Relaxed surfaces of AuLiZn2 (Fm-3m)

Miller indices refer to the conventional cell with roughly a = 6.2 Å. A slab's termination, or an adsorbate's site, needn't be the most stable one. Unless it was free, the lattice is the bulk crystal's, which may come from another functional.

A (111) slab (8 Au, 8 Li and 16 Zn atoms), relaxed in r2SCAN with the first 14 atoms held:
32
Lattice="4.3487 0 0 0 7.5322 0 0 0 28.4228" pbc="T T F"
Zn 0 0 11.548
Zn 2.174 3.766 11.548
Au 0 2.511 12.436
Au 2.174 6.277 12.436
Zn 2.174 1.255 13.324
Zn 0 5.021 13.324
Li 0 0 14.211
Li 2.174 3.766 14.211
Zn 0 2.511 15.099
Zn 2.174 6.277 15.099
Au 2.174 1.255 15.987
Au 0 5.021 15.987
Zn 0 0 16.874
Zn 2.174 3.766 16.874
Li 0 2.498 7.156
Zn 2.174 1.134 8.1
Zn 0 5.06 8.181
Au 2.174 3.671 8.771
Au 0 0.025 8.932
Zn 2.174 6.207 9.518
Zn 0 2.533 9.801
Li 2.174 1.208 10.712
Li 0 5.061 10.748
Li 0 2.558 17.711
Li 2.174 6.238 17.675
Zn 2.174 1.233 18.621
Zn 0 5.091 18.905
Au 2.174 3.741 19.491
Au 0 0.095 19.652
Zn 2.174 6.238 20.242
Zn 0 2.632 20.323
Li 2.174 1.268 21.267

A (111) slab (4 Au, 4 Li and 8 Zn atoms), relaxed in r2SCAN with the first 6 atoms held:
16
Lattice="4.3487 0 0 -2.1743 3.7661 0 0 0 27.5351" pbc="T T F"
Zn 0 0 11.548
Au 0 2.511 12.436
Zn 2.174 1.255 13.324
Li 0 0 14.211
Zn 0 2.511 15.099
Au 2.174 1.255 15.987
Li 0 2.511 7.116
Zn 2.174 1.255 8.117
Au 0 0 8.813
Zn 0 2.511 9.787
Li 2.174 1.255 10.728
Zn 0 0 16.824
Li 0 2.511 17.68
Zn 2.174 1.255 18.832
Au 0 0 19.475
Zn 0 2.511 20.223

A (110) slab (7 Au, 7 Li and 14 Zn atoms), relaxed in r2SCAN:
28
Lattice="4.3487 0 0 0 6.15 0 0 0 27.2661" pbc="T T F"
Li 0 3.075 6.858
Zn 2.174 1.43 7.125
Zn 2.174 4.72 7.125
Au 0 0 7.232
Zn 0 1.601 9.292
Au 2.174 3.075 9.25
Zn 0 4.549 9.292
Li 2.174 0 9.39
Au 0 0 11.42
Zn 2.174 1.558 11.474
Li 0 3.075 11.505
Zn 2.174 4.592 11.474
Li 2.174 0 13.633
Zn 0 1.51 13.633
Au 2.174 3.075 13.633
Zn 0 4.64 13.633
Au 0 0 15.846
Zn 2.174 1.558 15.792
Li 0 3.075 15.761
Zn 2.174 4.592 15.792
Li 2.174 0 17.876
Zn 0 1.601 17.974
Au 2.174 3.075 18.016
Zn 0 4.549 17.974
Au 0 0 20.034
Zn 2.174 1.43 20.141
Zn 2.174 4.72 20.141
Li 0 3.075 20.409

A (331) slab (16 Au, 16 Li and 32 Zn atoms), relaxed in r2SCAN with the first 22 atoms held:
64
Lattice="8.6974 0 0 2.1743 9.4778 0 0 0 25.5072" pbc="T T F"
Zn 2.174 5.487 10.99
Zn 6.523 5.487 10.99
Li 4.349 3.991 11.343
Li 8.697 3.991 11.343
Zn 2.174 2.494 11.695
Zn 6.523 2.494 11.695
Au 4.349 0.998 12.048
Au 8.697 0.998 12.048
Zn 4.349 8.979 12.401
Zn 8.697 8.979 12.401
Li 2.174 7.482 12.754
Li 6.523 7.482 12.754
Zn 4.349 5.986 13.106
Zn 8.697 5.986 13.106
Au 2.174 4.489 13.459
Au 6.523 4.489 13.459
Zn 4.349 2.993 13.812
Zn 8.697 2.993 13.812
Li 2.174 1.496 14.165
Li 6.523 1.496 14.165
Zn 0 0 14.517
Zn 4.349 0 14.517
Li 4.334 3.026 7.188
Zn 2.101 1.368 7.686
Zn 6.555 1.354 7.694
Au 4.311 0.009 7.914
Au 2.171 9.349 8.034
Li 2.117 6.425 8.213
Li 6.544 6.395 8.229
Zn 4.365 7.961 8.16
Zn 8.641 8.048 8.17
Zn 8.681 4.89 8.905
Zn 4.333 5.098 8.89
Au 2.236 3.565 9.183
Au 6.439 3.55 9.184
Zn 8.692 2.185 9.286
Zn 4.338 2.01 9.623
Li 2.09 0.467 10.058
Li 6.603 0.491 10.082
Zn 6.531 8.43 10.292
Zn 2.164 8.353 10.396
Au 8.679 6.948 10.634
Au 4.371 6.992 10.692
Au 4.326 7.973 14.815
Au 8.716 8.017 14.873
Zn 6.534 6.611 15.111
Zn 2.166 6.535 15.215
Li 4.433 5.02 15.449
Li 8.617 4.997 15.425
Zn 2.185 3.477 15.885
Zn 6.529 3.302 16.221
Au 4.287 1.922 16.324
Au 8.781 1.937 16.323
Zn 2.19 0.389 16.617
Zn 6.539 0.597 16.602
Zn 8.753 6.917 17.337
Zn 4.332 7.004 17.347
Li 6.58 8.539 17.294
Li 2.154 8.57 17.278
Au 6.527 5.616 17.473
Au 2.212 5.478 17.593
Zn 4.422 4.119 17.821
Zn 8.666 4.134 17.813
Li 2.189 2.461 18.319

A (221) slab (10 Au, 10 Li and 20 Zn atoms), relaxed in r2SCAN with the first 14 atoms held:
40
Lattice="4.3487 0 0 0 13.0461 0 0 0 24.47" pbc="T T F"
Li 0 4.349 10.697
Au 2.174 10.872 10.697
Zn 2.174 2.899 11.21
Zn 0 9.422 11.21
Au 0 1.45 11.722
Li 2.174 7.973 11.722
Zn 2.174 0 12.235
Zn 0 6.523 12.235
Au 2.174 5.073 12.747
Li 0 11.597 12.747
Zn 0 3.624 13.26
Zn 2.174 10.147 13.26
Li 2.174 2.174 13.772
Au 0 8.697 13.772
Zn 2.174 1.311 7.411
Li 2.174 6.592 7.636
Au 0 12.922 7.789
Zn 2.174 11.551 8.068
Zn 0 5.011 8.253
Li 0 9.99 8.306
Au 2.174 3.673 8.696
Zn 0 2.243 8.912
Zn 2.174 8.741 9.201
Au 0 7.303 9.563
Li 2.174 0.704 9.824
Zn 2.174 5.874 10.18
Zn 0 12.237 10.266
Zn 2.174 7.332 14.204
Zn 0 0.649 14.29
Li 0 5.819 14.646
Au 2.174 12.267 14.907
Zn 0 10.829 15.269
Zn 2.174 4.281 15.558
Au 0 2.85 15.774
Zn 2.174 1.512 16.217
Li 2.174 9.579 16.164
Zn 0 8.018 16.402
Au 2.174 6.647 16.681
Li 0 12.977 16.833
Zn 0 5.212 17.059

A (311) slab (14 Au, 14 Li and 28 Zn atoms), relaxed in r2SCAN:
56
Lattice="7.5322 0 0 2.5107 8.3271 0 0 0 27.2" pbc="T T F"
Au 10.02 8.286 7.577
Zn 5.132 0.851 7.717
Li 2.44 1.315 7.72
Li 3.94 5.776 7.794
Zn 6.603 4.798 7.874
Zn 8.76 6.166 8.39
Zn 7.477 2.421 8.48
Au 4.874 3.143 8.89
Au 6.372 7.195 8.868
Zn 2.35 3.771 9.091
Zn 3.97 7.893 9.601
Li 6.349 0.269 9.961
Zn 3.73 1.138 10.24
Li 7.619 4.489 10.162
Zn 5.066 5.374 10.365
Au 1.243 1.934 10.845
Au 2.496 5.985 10.765
Zn 6.203 2.641 11.222
Zn 7.52 6.768 11.276
Li 3.701 3.42 11.557
Li 5.096 7.625 11.89
Zn 2.555 8.292 12.197
Zn 1.303 4.156 12.324
Au 5.007 0.719 12.569
Au 6.266 4.902 12.701
Zn 3.739 5.658 13.08
Zn 2.557 1.582 13.204
Li 7.532 2.271 13.6
Li 8.788 6.435 13.6
Zn 4.976 2.96 13.996
Zn 6.304 7.211 14.12
Au 3.776 7.968 14.499
Au 2.525 3.823 14.632
Zn 6.229 0.386 14.876
Zn 7.488 4.577 15.003
Li 4.947 5.244 15.31
Li 3.831 1.122 15.643
Zn 2.523 6.101 15.924
Zn 1.329 1.901 15.978
Au 6.289 2.608 16.355
Au 7.547 6.884 16.435
Zn 4.977 7.495 16.835
Li 7.445 0.053 17.038
Zn 3.802 3.405 16.96
Li 8.715 4.273 17.239
Zn 6.072 4.976 17.599
Zn 5.182 0.771 18.109
Au 2.658 1.399 18.31
Au 3.671 5.674 18.332
Zn 7.587 2.121 18.72
Zn 8.815 6.703 18.81
Zn 3.44 8.071 19.326
Li 6.103 7.093 19.406
Li 5.092 3.227 19.48
Zn 2.4 3.691 19.483
Au 7.555 4.583 19.623

A (210) slab (16 Au, 16 Li and 32 Zn atoms), relaxed in r2SCAN:
64
Lattice="6.15 0 0 0 13.7518 0 0 0 25.2214" pbc="T T F"
Li 3.075 4.432 7.091
Au 0 4.117 7.509
Zn 1.384 1.953 7.74
Zn 4.766 1.953 7.74
Li 0 6.849 8.071
Zn 1.727 9.141 8.054
Zn 4.423 9.141 8.054
Li 3.075 13.657 8.192
Au 3.075 7.01 8.54
Au 0 13.643 8.554
Zn 1.58 11.596 8.986
Zn 4.57 11.596 8.986
Zn 1.638 4.988 9.316
Zn 4.512 4.988 9.316
Au 3.075 2.745 9.581
Li 0 2.832 9.907
Au 0 9.654 9.95
Li 3.075 9.662 10.192
Zn 1.608 0.701 10.473
Zn 4.542 0.701 10.473
Zn 1.471 7.532 10.595
Zn 4.679 7.532 10.595
Au 3.075 12.337 11.124
Li 0 12.358 11.059
Au 0 5.454 11.342
Li 3.075 5.643 11.502
Zn 1.654 3.387 11.781
Zn 4.496 3.387 11.781
Zn 1.532 10.368 12.06
Zn 4.618 10.368 12.06
Au 0 1.382 12.517
Li 3.075 1.306 12.613
Li 0 8.32 12.608
Au 3.075 8.244 12.705
Zn 1.543 13.01 13.161
Zn 4.607 13.01 13.161
Zn 1.421 6.24 13.44
Zn 4.729 6.24 13.44
Li 0 3.983 13.719
Au 3.075 4.172 13.88
Au 0 11.041 14.098
Li 3.075 11.02 14.163
Zn 1.604 2.094 14.627
Zn 4.546 2.094 14.627
Zn 1.467 8.925 14.749
Zn 4.683 8.925 14.749
Li 0 13.716 15.029
Li 3.075 6.794 15.314
Au 3.075 13.724 15.272
Au 0 6.882 15.641
Zn 1.437 4.638 15.905
Zn 4.713 4.638 15.905
Zn 1.495 11.782 16.236
Zn 4.655 11.782 16.236
Au 0 2.616 16.681
Au 3.075 9.735 16.667
Li 0 9.721 17.029
Zn 1.348 0.486 17.167
Zn 4.802 0.486 17.167
Li 3.075 2.778 17.15
Zn 1.691 7.673 17.482
Zn 4.459 7.673 17.482
Au 3.075 5.509 17.712
Li 0 5.194 18.131

A (211) slab (9 Au, 9 Li and 18 Zn atoms), relaxed in r2SCAN:
36
Lattice="4.3487 0 0 0 10.6521 0 0 0 24.2629" pbc="T T F"
Zn 0 2.089 7.124
Li 2.174 8.776 7.063
Zn 2.174 0.771 7.195
Au 2.174 3.47 7.322
Zn 2.174 6.078 7.507
Li 0 4.674 8.178
Zn 0 7.606 8.23
Au 0 10.295 8.189
Li 2.174 1.998 9.501
Zn 2.174 9.944 9.617
Zn 2.174 4.586 9.736
Au 2.174 7.327 9.797
Zn 0 0.881 10.755
Zn 0 6.151 10.752
Au 0 3.545 10.883
Li 0 8.863 10.859
Zn 2.174 2.614 11.989
Au 2.174 0 12.131
Li 2.174 5.326 12.131
Zn 2.174 8.038 12.274
Li 0 1.789 13.404
Au 0 7.107 13.38
Zn 0 4.501 13.511
Zn 0 9.771 13.508
Au 2.174 3.325 14.465
Zn 2.174 6.066 14.526
Zn 2.174 0.708 14.646
Li 2.174 8.654 14.762
Zn 0 3.046 16.033
Au 0 0.357 16.074
Li 0 5.978 16.085
Zn 2.174 4.574 16.756
Au 2.174 7.182 16.941
Zn 0 8.563 17.139
Zn 2.174 9.881 17.068
Li 2.174 1.876 17.2
